Relaxed point defects in ZnIn2SnP4 (I-42m)

Each is one defect in a periodic cell, named by the atoms that it adds and removes. Nearby atoms may have rearranged, and its site needn't be the most stable one. Unless it was free, the lattice is the bulk crystal's, which may come from another functional.

Al in place of one Zn atom (AlIn12P24Sn6Zn5, charge +1), relaxed in r2SCAN:
48
Lattice="2.8881 -8.6642 -5.7944 2.8881 8.6642 -5.7944 8.6642 -2.8881 5.7944" pbc="T T T"
In 5.8 -2.892 -8.683
In 8.672 -0.029 -8.678
In 5.748 2.899 -8.678
P 4.27 -4.266 -7.179
P 7.273 -1.502 -7.157
P 4.273 1.498 -7.166
Sn 5.786 -5.761 -5.822
Zn 8.659 -2.898 -5.789
Sn 5.77 0 -5.786
Sn 11.536 0.011 -5.777
Zn 8.659 2.883 -5.8
Sn 5.787 5.766 -5.772
P 4.276 -7.274 -4.414
P 7.266 -4.281 -4.408
P 13.051 -4.273 -4.418
P 4.265 -1.503 -4.413
P 10.043 -1.503 -4.417
P 7.275 1.501 -4.419
P 4.271 4.272 -4.416
In 8.664 -5.777 -2.901
In 5.769 -2.883 -2.898
In 11.538 -2.866 -2.886
In 2.898 0.023 -2.912
In 8.652 -0.002 -2.899
In 5.778 2.882 -2.903
In 11.525 2.882 -2.914
In 8.658 5.748 -2.912
P 10.166 -10.165 -1.38
P 7.161 -7.168 -1.387
P 4.382 -4.388 -1.381
P 10.163 -4.39 -1.386
P 1.386 -1.386 -1.379
P 7.159 -1.39 -1.38
P 4.391 1.387 -1.376
P 10.166 1.381 -1.383
P 7.156 4.389 -1.378
Zn 11.551 -5.765 -0.006
Sn 8.667 -2.883 -0.015
Al 0.002 0.002 0
Zn 5.787 0.004 -0.006
Zn 11.553 0 -0.005
Sn 8.656 2.877 -0.031
P 10.164 -7.154 1.376
P 7.165 -4.387 1.36
P 4.4 -1.384 1.38
P 10.165 -1.385 1.371
P 7.169 1.392 1.378
In 8.686 0.012 2.878

Al in place of one Zn atom (AlIn12P24Sn6Zn5, charge -1), loosely relaxed in r2SCAN:
48
Lattice="2.8881 -8.6642 -5.7944 2.8881 8.6642 -5.7944 8.6642 -2.8881 5.7944" pbc="T T T"
In 5.824 -2.898 -8.67
In 8.681 -0.022 -8.681
In 5.768 2.887 -8.687
P 4.273 -4.266 -7.165
P 7.297 -1.499 -7.142
P 4.294 1.505 -7.147
Sn 5.786 -5.778 -5.806
Zn 8.693 -2.876 -5.777
Sn 5.778 -0.012 -5.759
Zn 2.924 2.902 -5.777
Zn 8.648 2.855 -5.761
Al 2.893 8.646 -5.804
P 4.268 -7.302 -4.41
P 7.296 -4.266 -4.436
P 13.076 -4.269 -4.397
P 4.262 -1.524 -4.378
P 10.064 -1.492 -4.382
P 7.286 1.494 -4.375
P 4.304 4.272 -4.38
In 8.646 -5.771 -2.892
In 5.791 -2.921 -2.888
In 11.556 -2.858 -2.875
In 2.884 0.021 -2.892
In 8.675 -0.017 -2.869
In 5.784 2.884 -2.869
In 11.544 2.885 -2.9
In 8.69 5.743 -2.893
P 10.243 -10.219 -1.375
P 7.088 -7.08 -1.396
P 4.481 -4.485 -1.394
P 10.18 -4.402 -1.374
P 7.156 -1.399 -1.357
P 1.349 -1.334 -1.377
P 10.191 1.38 -1.36
P 7.18 4.394 -1.357
P 4.406 1.362 -1.349
Sn 8.634 -8.649 -0.08
Sn 2.924 -2.932 -0.073
Zn 11.534 -5.796 0.028
Sn 8.668 -2.905 0.004
Zn 5.768 -0.041 0.043
Sn 8.662 2.862 0.008
P 10.158 -7.168 1.404
P 7.161 -4.414 1.379
P 4.401 -1.417 1.423
P 10.194 -1.38 1.356
P 7.16 1.365 1.42
In 8.705 -0.023 2.895

Al in place of one Zn atom (AlIn12P24Sn6Zn5, atomic moments summing to 0.5 μB), loosely relaxed in r2SCAN:
48
Lattice="2.8881 -8.6642 -5.7944 2.8881 8.6642 -5.7944 8.6642 -2.8881 5.7944" pbc="T T T"
In 5.806 -2.892 -8.683
In 8.671 -0.02 -8.685
In 5.754 2.897 -8.689
P 4.266 -4.264 -7.176
P 7.277 -1.495 -7.156
P 4.276 1.505 -7.163
Sn 5.779 -5.767 -5.817
Zn 8.67 -2.885 -5.793
Sn 5.77 0.002 -5.777
Zn 2.898 2.904 -5.799
Zn 8.653 2.875 -5.795
P 4.265 -7.286 -4.419
P 7.276 -4.269 -4.429
P 13.059 -4.263 -4.413
P 4.261 -1.506 -4.4
P 10.048 -1.493 -4.407
P 7.278 1.505 -4.405
P 4.284 4.277 -4.406
In 8.649 -5.769 -2.902
In 5.776 -2.899 -2.898
In 11.538 -2.859 -2.886
In 2.881 0.026 -2.908
In 8.657 -0.005 -2.892
In 5.774 2.887 -2.893
In 11.531 2.895 -2.91
In 8.673 5.752 -2.907
P 10.198 -10.185 -1.381
P 7.12 -7.118 -1.399
P 4.432 -4.438 -1.398
P 10.168 -4.395 -1.381
P 1.362 -1.352 -1.38
P 7.153 -1.388 -1.373
P 4.39 1.379 -1.369
P 10.169 1.39 -1.379
P 7.166 4.394 -1.375
Sn 8.634 -8.644 -0.039
Zn 11.54 -5.778 0.01
Sn 2.91 -2.914 -0.04
Sn 8.662 -2.89 -0.011
Zn 5.768 -0.016 0.013
Sn 8.655 2.876 -0.015
P 10.152 -7.158 1.387
P 7.159 -4.397 1.363
P 4.391 -1.4 1.397
P 10.175 -1.377 1.354
P 7.159 1.383 1.39
In 8.69 -0.004 2.881
Al 8.66 -2.89 5.776

Al in place of one Zn atom (AlIn12P24Sn6Zn5, charge +1), relaxed in HSE06:
48
Lattice="2.8881 -8.6642 -5.7944 2.8881 8.6642 -5.7944 8.6642 -2.8881 5.7944" pbc="T T T"
In 5.8 -2.888 -8.684
In 8.668 -0.029 -8.678
In 5.745 2.895 -8.681
P 4.28 -4.275 -7.186
P 7.258 -1.488 -7.161
P 4.284 1.485 -7.171
Sn 5.78 -5.766 -5.825
Zn 8.653 -2.9 -5.792
Sn 5.769 0.002 -5.781
Sn 11.539 0.006 -5.768
Sn 5.785 5.769 -5.767
P 4.277 -7.273 -4.416
P 7.25 -4.297 -4.405
P 13.051 -4.273 -4.418
P 4.273 -1.492 -4.405
P 10.048 -1.496 -4.412
P 7.267 1.492 -4.413
P 4.282 4.282 -4.409
In 8.663 -5.776 -2.902
In 5.77 -2.884 -2.899
In 11.541 -2.864 -2.89
In 2.896 0.025 -2.91
In 8.653 -0.002 -2.9
In 5.779 2.883 -2.903
In 11.524 2.886 -2.911
In 8.661 5.747 -2.908
P 10.162 -10.157 -1.378
P 7.178 -7.184 -1.393
P 4.365 -4.374 -1.391
P 10.154 -4.377 -1.395
P 1.392 -1.39 -1.377
P 7.172 -1.402 -1.387
P 4.382 1.397 -1.381
P 10.154 1.393 -1.388
P 7.168 4.376 -1.383
Zn 5.769 -5.782 -0.013
Zn 11.55 -5.763 -0.008
Sn 8.668 -2.885 -0.015
Al 0.002 0.002 -0.003
Zn 5.792 0.004 -0.006
Zn 11.554 0.002 -0.007
Sn 8.661 2.88 -0.028
P 10.155 -7.161 1.384
P 7.172 -4.379 1.363
P 4.393 -1.392 1.389
P 10.156 -1.398 1.373
P 7.182 1.404 1.387
In 8.69 0.008 2.878

Al in place of one Zn atom (AlIn12P24Sn6Zn5, atomic moments summing to 0.5 μB), relaxed in HSE06:
48
Lattice="2.8881 -8.6642 -5.7944 2.8881 8.6642 -5.7944 8.6642 -2.8881 5.7944" pbc="T T T"
In 5.816 -2.89 -8.683
In 8.663 -0.019 -8.698
In 5.759 2.891 -8.692
P 4.276 -4.276 -7.188
P 7.259 -1.469 -7.156
P 4.295 1.481 -7.171
Sn 5.771 -5.77 -5.819
Zn 8.67 -2.882 -5.8
Sn 5.767 0.004 -5.759
Zn 2.905 2.902 -5.806
Zn 8.649 2.869 -5.799
P 4.257 -7.287 -4.434
P 7.268 -4.286 -4.436
P 13.062 -4.27 -4.407
P 4.262 -1.494 -4.388
P 10.051 -1.478 -4.409
P 7.272 1.49 -4.39
P 4.292 4.288 -4.407
In 8.644 -5.767 -2.898
In 5.775 -2.909 -2.905
In 11.538 -2.853 -2.898
In 2.874 0.032 -2.898
In 8.663 -0.007 -2.886
In 5.768 2.887 -2.898
In 8.681 5.749 -2.899
P 10.193 -10.178 -1.372
P 7.12 -7.134 -1.406
P 4.422 -4.43 -1.399
P 10.155 -4.374 -1.393
P 1.364 -1.361 -1.38
P 7.163 -1.412 -1.384
P 4.382 1.393 -1.368
P 10.155 1.408 -1.378
P 7.174 4.372 -1.383
Sn 8.639 -8.636 -0.031
Zn 11.537 -5.776 0.007
Sn 2.914 -2.906 -0.033
Sn 8.662 -2.889 -0.005
Zn 5.78 -0.015 0.015
Sn 8.66 2.887 -0.006
P 10.148 -7.161 1.404
P 7.16 -4.387 1.36
P 4.397 -1.41 1.41
P 10.17 -1.388 1.352
P 7.176 1.4 1.403
In 8.636 -5.762 2.885
In 8.692 -0.016 2.883
Al 8.658 -2.896 5.761

Al in place of one Zn atom (AlIn12P24Sn6Zn5, charge -1), relaxed in HSE06:
48
Lattice="2.8881 -8.6642 -5.7944 2.8881 8.6642 -5.7944 8.6642 -2.8881 5.7944" pbc="T T T"
In 5.835 -2.902 -8.672
In 8.678 -0.015 -8.689
In 5.776 2.885 -8.69
P 4.282 -4.285 -7.172
P 4.313 1.482 -7.152
P 7.274 -1.475 -7.144
Sn 5.776 -5.785 -5.81
Zn 8.706 -2.863 -5.781
Zn 2.937 2.916 -5.781
Sn 5.773 -0.012 -5.744
Zn 8.649 2.851 -5.738
P 7.284 -4.279 -4.457
P 4.264 -7.302 -4.428
P 13.066 -4.277 -4.393
P 4.273 -1.511 -4.359
P 10.087 -1.46 -4.389
P 7.264 1.47 -4.354
P 4.334 4.298 -4.387
In 8.627 -5.765 -2.892
In 5.796 -2.943 -2.887
In 11.549 -2.849 -2.878
In 2.858 0.023 -2.884
In 8.679 -0.027 -2.862
In 5.772 2.89 -2.863
In 11.546 2.905 -2.884
In 8.707 5.746 -2.88
P 10.261 -10.239 -1.366
P 7.055 -7.059 -1.415
P 4.509 -4.522 -1.41
P 10.163 -4.395 -1.384
P 7.165 -1.424 -1.361
P 1.325 -1.311 -1.367
P 4.383 1.369 -1.353
P 10.166 1.402 -1.361
P 7.201 4.369 -1.358
Sn 8.639 -8.626 -0.125
Sn 2.948 -2.925 -0.124
Zn 11.529 -5.802 0.043
Sn 8.67 -2.909 0.002
Sn 8.668 2.867 0.019
Al 11.553 5.76 -0.012
Zn 5.769 -0.043 0.057
P 10.185 -1.39 1.34
P 10.135 -7.179 1.432
P 7.176 -4.401 1.379
P 4.394 -1.437 1.447
P 7.182 1.383 1.435
In 8.711 -0.049 2.904

Se in place of one P atom (In12P23SeSn6Zn6, charge -1), loosely relaxed in r2SCAN:
48
Lattice="2.8881 -8.6642 -5.7944 2.8881 8.6642 -5.7944 8.6642 -2.8881 5.7944" pbc="T T T"
Se 6.54 0.765 -9.653
In 5.779 -2.831 -8.709
In 8.729 -0.103 -8.564
In 5.678 2.958 -8.571
P 4.324 -4.202 -7.202
P 7.305 -1.576 -7.078
P 4.199 1.533 -7.069
Zn 2.956 -2.833 -5.845
Sn 5.804 0.021 -5.807
Zn 8.748 -2.896 -5.744
Sn 5.661 -5.83 -5.63
P 12.964 -4.328 -4.469
P 7.35 -4.225 -4.431
P 4.301 -1.459 -4.414
P 10.107 -1.454 -4.42
P 7.299 1.535 -4.439
P 4.267 4.316 -4.436
In 5.857 -2.855 -2.952
In 8.687 -5.71 -2.924
In 11.598 -2.855 -2.901
In 8.681 0.026 -2.924
In 2.957 0.076 -2.895
In 5.765 2.914 -2.923
P 10.167 -10.113 -1.423
P 7.2 -7.129 -1.393
P 4.426 -4.339 -1.407
P 10.186 -4.347 -1.38
P 1.421 -1.369 -1.433
P 7.179 -1.346 -1.388
P 10.167 1.413 -1.401
P 4.404 1.472 -1.388
P 7.176 4.41 -1.414
Zn 11.389 5.626 -0.175
Zn 5.742 0.036 -0.068
Sn 8.701 -8.628 -0.002
Zn 5.784 -5.76 -0.027
Sn 2.879 -2.874 -0.019
Sn 8.687 -2.84 -0.018
Sn 8.591 2.846 -0.027
Zn 11.485 0.034 0.052
P 10.226 -7.128 1.349
P 7.183 -4.362 1.342
P 4.38 -1.364 1.344
P 10.135 -1.358 1.421
P 7.112 1.366 1.366
In 8.681 -5.759 2.86
In 5.79 -2.867 2.863
In 8.689 0.107 2.913

Se in place of one P atom (In12P23SeSn6Zn6, atomic moments summing to 0.6 μB), loosely relaxed in r2SCAN:
48
Lattice="2.8881 -8.6642 -5.7944 2.8881 8.6642 -5.7944 8.6642 -2.8881 5.7944" pbc="T T T"
In 5.756 -2.865 -8.738
In 8.714 -0.113 -8.573
In 5.651 2.954 -8.576
P 4.269 -4.208 -7.214
P 7.24 -1.545 -7.135
P 4.223 1.477 -7.13
Sn 5.817 -5.715 -5.822
Zn 2.904 -2.86 -5.815
Zn 8.693 -2.883 -5.788
Sn 5.771 0.001 -5.78
Sn 5.756 5.784 -5.8
P 12.99 -4.282 -4.437
P 7.329 -4.213 -4.389
P 4.266 -1.492 -4.41
P 10.058 -1.474 -4.418
P 7.299 1.506 -4.444
P 4.262 4.281 -4.432
Se 4.131 -7.409 -4.288
In 8.67 -5.754 -2.907
In 5.788 -2.864 -2.911
In 11.526 -2.888 -2.904
In 2.906 0.039 -2.901
In 8.653 0.008 -2.899
In 5.793 2.894 -2.94
P 10.145 -10.131 -1.411
P 7.175 -7.152 -1.382
P 4.392 -4.367 -1.378
P 10.159 -4.381 -1.368
P 1.391 -1.379 -1.407
P 7.154 -1.369 -1.374
P 4.439 1.405 -1.419
P 10.154 1.4 -1.384
P 7.155 4.398 -1.397
Zn 11.397 5.652 -0.125
Sn 8.67 -8.65 0.008
Zn 5.776 -5.772 -0.018
Sn 8.66 -2.871 -0.011
Zn 5.769 0.016 -0.022
Zn 11.512 0.007 0.009
Sn 8.621 2.874 -0.016
P 10.177 -7.138 1.365
P 7.155 -4.378 1.362
P 4.378 -1.374 1.36
P 10.146 -1.374 1.392
P 7.133 1.387 1.372
In 8.648 -5.767 2.878
In 5.767 -2.885 2.878
In 8.669 0.046 2.889

Se in place of one P atom (In24P47SeSn12Zn12, charge +1), relaxed in r2SCAN:
96
Lattice="-8.6642 -8.6642 -5.7944 8.6642 -8.6642 -5.7944 5.7762 -5.7762 11.5889" pbc="T T T"
Se 1.41 -15.915 -10.207
In -0.1 -14.348 -8.591
P 1.514 -13.039 -7.161
Zn 2.884 -14.444 -5.783
Sn 5.761 -11.569 -5.803
Sn -0.002 -11.539 -5.779
Zn -2.875 -8.665 -5.795
P 4.273 -18.827 -4.421
P 1.502 -15.83 -4.411
P -1.5 -13.056 -4.421
P 4.269 -13.057 -4.414
P -4.267 -10.06 -4.433
P 7.255 -10.074 -4.406
P 1.504 -10.048 -4.413
P -1.495 -7.28 -4.421
P 4.266 -7.277 -4.418
In 2.888 -17.333 -2.894
In -0.004 -14.441 -2.894
In 5.771 -14.443 -2.897
In -2.879 -11.563 -2.895
In 2.883 -11.554 -2.895
In 8.659 -11.574 -2.904
In 0.002 -8.664 -2.895
In 5.751 -8.671 -2.904
In -2.866 -5.786 -2.9
In 2.879 -5.776 -2.897
In -5.684 -8.762 -2.799
P 4.385 -15.943 -1.38
P 1.386 -12.943 -1.38
P 7.159 -12.943 -1.38
P -1.386 -10.165 -1.38
P 4.385 -10.171 -1.377
P 10.141 -10.184 -1.365
P 1.387 -7.167 -1.378
P 7.142 -7.191 -1.366
P -4.378 -7.15 -1.367
P -1.384 -4.389 -1.38
P 4.387 -4.39 -1.383
Zn 5.774 -17.314 0.003
Sn 2.887 -14.439 -0.002
Sn 8.664 -14.438 -0.003
Zn 0.004 -11.554 -0.005
Zn 5.779 -11.553 -0.003
Sn -2.876 -8.669 0.01
Sn 2.888 -8.664 0
Sn 8.663 -8.666 0.024
Zn 0.002 -5.782 -0.006
Zn 5.768 -5.775 0.004
Sn 2.882 -2.906 0.003
P 4.379 -18.709 1.363
P 1.384 -15.94 1.372
P 7.159 -15.933 1.375
P -1.388 -12.938 1.366
P 4.394 -12.943 1.369
P 10.162 -12.939 1.375
P 1.385 -10.164 1.375
P 7.158 -10.168 1.382
P -1.389 -7.155 1.375
P 4.388 -7.166 1.377
P 1.385 -4.399 1.377
In 2.876 -17.318 2.897
In 8.653 -17.306 2.894
In -0.008 -14.438 2.877
In 5.774 -14.435 2.898
In 11.543 -14.444 2.886
In -2.888 -11.559 2.877
In 8.66 -11.556 2.897
In 2.904 -11.545 2.876
In 5.772 -8.664 2.899
In 0.009 -8.647 2.882
In 2.89 -5.782 2.897
P 4.276 -15.83 4.413
P 10.05 -15.826 4.416
P 1.514 -13.065 4.398
P 7.276 -13.055 4.415
P 13.043 -13.041 4.404
P 4.273 -10.055 4.416
P 10.048 -10.054 4.414
P -1.516 -10.037 4.4
P 1.501 -7.277 4.418
P 7.275 -7.279 4.415
P 4.275 -4.278 4.41
Sn 0.1 -11.451 5.699
Zn 8.66 -14.441 5.792
Sn 5.779 -11.552 5.791
Sn 11.535 -11.558 5.795
Zn 2.9 -8.655 5.79
Zn 8.662 -8.667 5.791
Sn 5.775 -5.778 5.789
Zn 2.894 -2.9 5.796
P 7.277 -10.053 7.168
P 1.52 -10.032 7.193
P 4.276 -7.272 7.172
In 5.772 -8.672 8.677
P 7.175 -7.175 10.197
Zn 5.661 -5.892 11.482

Se in place of one P atom (In12P23SeSn6Zn6, charge +1), relaxed in HSE06:
48
Lattice="2.8881 -8.6642 -5.7944 2.8881 8.6642 -5.7944 8.6642 -2.8881 5.7944" pbc="T T T"
In 5.77 -2.884 -8.705
In 8.74 -0.084 -8.591
In 5.681 2.984 -8.588
P 4.265 -4.272 -7.185
P 7.232 -1.495 -7.155
P 4.262 1.471 -7.167
Sn 5.87 -5.664 -5.876
Zn 2.891 -2.86 -5.792
Zn 8.67 -2.88 -5.792
Sn 5.77 0.018 -5.77
Sn 11.548 0.005 -5.769
Zn 8.656 2.891 -5.783
Sn 5.761 5.788 -5.774
Se 4.301 -7.233 -4.41
P 7.281 -4.257 -4.373
P 13.018 -4.29 -4.395
P 4.274 -1.474 -4.403
P 10.046 -1.479 -4.405
P 7.27 1.498 -4.401
P 4.272 4.288 -4.412
In 8.678 -5.777 -2.887
In 5.76 -2.857 -2.89
In 11.523 -2.885 -2.901
In 2.875 0.019 -2.902
In 8.66 0.01 -2.885
In 5.779 2.901 -2.909
In 11.531 2.9 -2.905
In 8.659 5.772 -2.898
P 10.132 -10.128 -1.39
P 7.182 -7.161 -1.365
P 4.382 -4.352 -1.36
P 10.142 -4.366 -1.369
P 1.404 -1.404 -1.394
P 7.169 -1.391 -1.377
P 4.384 1.402 -1.386
P 10.147 1.414 -1.379
P 7.164 4.383 -1.383
Zn 11.435 5.674 -0.108
Sn 8.656 -2.874 0.009
Zn 5.787 0.012 0.005
Zn 11.538 0.01 -0.004
Sn 8.649 2.892 -0.003
P 10.154 -7.151 1.381
P 7.162 -4.369 1.379
P 4.382 -1.389 1.381
P 10.152 -1.386 1.385
P 7.167 1.405 1.387
In 8.659 0 2.884

Se in place of one P atom (In12P23SeSn6Zn6, atomic moments summing to 0.6 μB), relaxed in HSE06:
48
Lattice="2.8881 -8.6642 -5.7944 2.8881 8.6642 -5.7944 8.6642 -2.8881 5.7944" pbc="T T T"
In 5.759 -2.865 -8.738
In 8.701 -0.11 -8.573
In 5.653 2.939 -8.568
P 4.28 -4.225 -7.225
P 7.229 -1.538 -7.132
P 4.224 1.458 -7.129
Sn 5.802 -5.723 -5.807
Zn 2.912 -2.86 -5.819
Zn 8.7 -2.888 -5.792
Sn 5.777 0.008 -5.775
Sn 5.759 5.789 -5.792
P 12.987 -4.293 -4.435
P 7.327 -4.225 -4.393
P 4.277 -1.477 -4.406
P 10.063 -1.464 -4.414
P 7.296 1.5 -4.435
P 4.269 4.295 -4.431
Se 4.113 -7.421 -4.265
In 8.673 -5.751 -2.91
In 5.792 -2.869 -2.921
In 11.525 -2.889 -2.91
In 2.909 0.041 -2.899
In 8.656 0.008 -2.897
In 5.788 2.896 -2.945
P 10.139 -10.109 -1.409
P 7.191 -7.169 -1.393
P 10.146 -4.364 -1.368
P 4.377 -4.348 -1.388
P 1.406 -1.393 -1.412
P 7.167 -1.391 -1.381
P 4.422 1.426 -1.425
P 10.14 1.423 -1.391
P 7.172 4.382 -1.414
Zn 11.4 5.655 -0.126
Sn 8.672 -8.645 0.019
Zn 5.776 -5.773 -0.029
Sn 8.659 -2.869 0.002
Zn 5.764 0.016 -0.033
Zn 11.508 0.012 0.006
Sn 8.618 2.877 -0.009
P 10.182 -7.151 1.376
P 7.157 -4.371 1.364
P 4.368 -1.379 1.371
P 10.142 -1.385 1.396
P 7.136 1.391 1.371
In 8.653 -5.764 2.872
In 5.775 -2.875 2.878
In 8.67 0.046 2.883

Se in place of one P atom (In12P23SeSn6Zn6, charge -1), relaxed in HSE06:
48
Lattice="2.8881 -8.6642 -5.7944 2.8881 8.6642 -5.7944 8.6642 -2.8881 5.7944" pbc="T T T"
Se 6.55 0.777 -9.643
In 5.773 -2.826 -8.715
In 8.726 -0.105 -8.56
In 5.674 2.956 -8.565
P 4.352 -4.222 -7.206
P 7.288 -1.565 -7.086
P 4.213 1.516 -7.075
Zn 2.963 -2.846 -5.852
Sn 5.801 0.016 -5.803
Zn 8.743 -2.896 -5.747
Sn 5.635 -5.861 -5.607
P 12.966 -4.321 -4.471
P 7.335 -4.243 -4.445
P 4.309 -1.459 -4.408
P 10.113 -1.448 -4.409
P 7.294 1.521 -4.439
P 4.278 4.327 -4.429
In 5.858 -2.865 -2.958
In 8.681 -5.707 -2.931
In 11.597 -2.862 -2.9
In 8.678 0.025 -2.92
In 2.964 0.081 -2.896
In 5.772 2.91 -2.93
P 10.156 -10.09 -1.431
P 7.217 -7.14 -1.4
P 4.413 -4.324 -1.41
P 10.174 -4.343 -1.381
P 1.435 -1.372 -1.439
P 7.187 -1.365 -1.39
P 10.153 1.428 -1.401
P 4.391 1.499 -1.394
P 7.187 4.397 -1.422
Zn 11.397 5.646 -0.175
Zn 5.74 0.047 -0.076
Sn 8.697 -8.628 0.006
Zn 5.786 -5.76 -0.031
Sn 2.879 -2.87 -0.019
Sn 8.686 -2.844 -0.014
Zn 11.492 0.033 0.048
Sn 8.594 2.854 -0.019
P 4.372 -1.369 1.348
P 10.214 -7.137 1.358
P 7.188 -4.353 1.352
P 10.13 -1.368 1.424
P 7.12 1.379 1.368
In 8.681 -5.757 2.864
In 5.788 -2.861 2.864
In 8.695 0.111 2.909

Ga in place of one Zn atom (GaIn12P24Sn6Zn5, charge +1), relaxed in r2SCAN:
48
Lattice="2.8881 -8.6642 -5.7944 2.8881 8.6642 -5.7944 8.6642 -2.8881 5.7944" pbc="T T T"
In 5.802 -2.892 -8.683
In 8.672 -0.029 -8.679
In 5.747 2.9 -8.679
P 4.271 -4.265 -7.179
P 7.274 -1.502 -7.157
P 4.273 1.499 -7.166
Sn 5.785 -5.762 -5.821
Zn 8.66 -2.898 -5.789
Sn 5.77 0 -5.787
Sn 11.537 0.011 -5.778
Zn 8.658 2.882 -5.802
Sn 5.787 5.767 -5.772
P 4.276 -7.273 -4.411
P 7.266 -4.281 -4.408
P 13.05 -4.275 -4.414
P 4.265 -1.502 -4.413
P 10.044 -1.503 -4.417
P 7.275 1.501 -4.419
P 4.272 4.272 -4.417
In 8.664 -5.777 -2.9
In 5.769 -2.883 -2.898
In 11.539 -2.865 -2.887
In 2.898 0.024 -2.91
In 8.652 -0.002 -2.9
In 5.779 2.882 -2.903
In 11.521 2.883 -2.914
In 8.657 5.745 -2.911
P 10.165 -10.166 -1.383
P 7.162 -7.168 -1.388
P 4.381 -4.387 -1.382
P 10.163 -4.389 -1.386
P 1.385 -1.388 -1.383
P 7.159 -1.389 -1.38
P 4.391 1.388 -1.375
P 10.166 1.38 -1.383
P 7.157 4.388 -1.377
Zn 11.55 -5.764 -0.006
Sn 8.667 -2.882 -0.014
Ga 0.002 0.001 0.001
Zn 5.787 0.005 -0.005
Zn 11.553 0 -0.005
Sn 8.657 2.877 -0.03
P 10.163 -7.152 1.376
P 7.163 -4.387 1.358
P 4.401 -1.384 1.381
P 10.166 -1.385 1.372
P 7.169 1.392 1.379
In 8.688 0.011 2.879

Ga in place of one Zn atom (GaIn12P24Sn6Zn5, charge -1), loosely relaxed in r2SCAN:
48
Lattice="2.8881 -8.6642 -5.7944 2.8881 8.6642 -5.7944 8.6642 -2.8881 5.7944" pbc="T T T"
In 5.817 -2.898 -8.672
In 8.683 -0.023 -8.683
In 5.765 2.887 -8.684
P 4.27 -4.266 -7.167
P 7.304 -1.507 -7.151
P 4.289 1.505 -7.149
Sn 5.772 -5.797 -5.814
Zn 8.677 -2.897 -5.784
Sn 5.78 -0.019 -5.77
Zn 2.91 2.885 -5.777
Zn 8.658 2.87 -5.76
P 4.265 -7.304 -4.395
P 7.287 -4.285 -4.436
P 13.074 -4.268 -4.39
P 4.266 -1.528 -4.383
P 10.052 -1.511 -4.389
P 7.292 1.495 -4.389
P 4.292 4.263 -4.384
In 8.653 -5.776 -2.896
In 5.792 -2.921 -2.896
In 11.553 -2.867 -2.873
In 2.895 0.007 -2.896
In 8.675 -0.014 -2.875
In 5.791 2.881 -2.879
In 11.56 2.89 -2.884
P 7.098 -7.087 -1.395
P 4.474 -4.473 -1.395
P 10.181 -4.408 -1.371
P 1.4 -1.367 -1.35
P 7.156 -1.394 -1.365
P 4.413 1.363 -1.359
P 10.197 1.376 -1.36
P 7.176 4.402 -1.366
P 10.204 -10.162 -1.349
Sn 8.617 -8.632 -0.041
Zn 11.539 -5.798 0.018
Sn 2.94 -2.944 -0.038
Sn 8.66 -2.909 0
Zn 5.777 -0.029 0.023
Sn 8.665 2.87 -0.003
P 10.165 -7.162 1.403
P 7.164 -4.403 1.407
P 4.412 -1.396 1.408
P 10.184 -1.39 1.371
P 7.164 1.373 1.408
In 5.798 -2.892 2.911
In 8.693 -0.012 2.891
Ga 8.662 -2.906 5.771

Ga in place of one Zn atom (GaIn12P24Sn6Zn5, atomic moments summing to 0.5 μB), relaxed in r2SCAN:
48
Lattice="2.8881 -8.6642 -5.7944 2.8881 8.6642 -5.7944 8.6642 -2.8881 5.7944" pbc="T T T"
In 5.803 -2.893 -8.684
In 8.671 -0.022 -8.689
In 5.752 2.895 -8.691
P 4.267 -4.264 -7.175
P 7.28 -1.498 -7.161
P 4.275 1.505 -7.165
Sn 5.774 -5.774 -5.817
Zn 8.666 -2.89 -5.796
Sn 5.77 -0.001 -5.783
Zn 2.893 2.895 -5.797
Zn 8.655 2.879 -5.794
P 4.264 -7.288 -4.412
P 7.274 -4.273 -4.429
P 13.057 -4.266 -4.407
P 4.264 -1.508 -4.403
P 10.045 -1.5 -4.411
P 7.279 1.504 -4.41
P 4.278 4.274 -4.408
In 8.652 -5.769 -2.903
In 5.777 -2.898 -2.9
In 11.538 -2.862 -2.887
In 2.886 0.019 -2.907
In 8.657 -0.005 -2.895
In 5.776 2.885 -2.897
In 11.536 2.893 -2.906
P 10.18 -10.16 -1.372
P 7.121 -7.119 -1.401
P 4.429 -4.435 -1.399
P 10.167 -4.395 -1.38
P 1.385 -1.373 -1.371
P 7.153 -1.386 -1.375
P 4.391 1.381 -1.372
P 10.171 1.386 -1.38
P 7.164 4.396 -1.379
Sn 8.626 -8.636 -0.028
Zn 11.542 -5.777 0.006
Sn 2.919 -2.92 -0.025
Sn 8.66 -2.891 -0.01
Zn 5.775 -0.006 0.007
Sn 8.658 2.88 -0.019
P 10.155 -7.156 1.384
P 7.158 -4.392 1.374
P 4.398 -1.39 1.389
P 10.17 -1.38 1.365
P 7.163 1.389 1.388
In 5.781 -2.902 2.89
In 8.684 0.003 2.882
Ga 8.656 -2.893 5.77
